Relaxed crystal structures

V3W4Mo4 (I4/mmm), relaxed in r2SCAN:
{"group": "I4/mmm", "cell": {"a": 3.115, "c": 34.142}, "sites": [["V", "2a", 0, 0, 0], ["V", "4e", 0, 0, 0.0885], ["W", "4e", 0, 0, 0.1792], ["W", "4e", 0, 0, 0.2733], ["Mo", "4e", 0, 0, 0.3666], ["Mo", "4e", 0, 0, 0.4556]]}
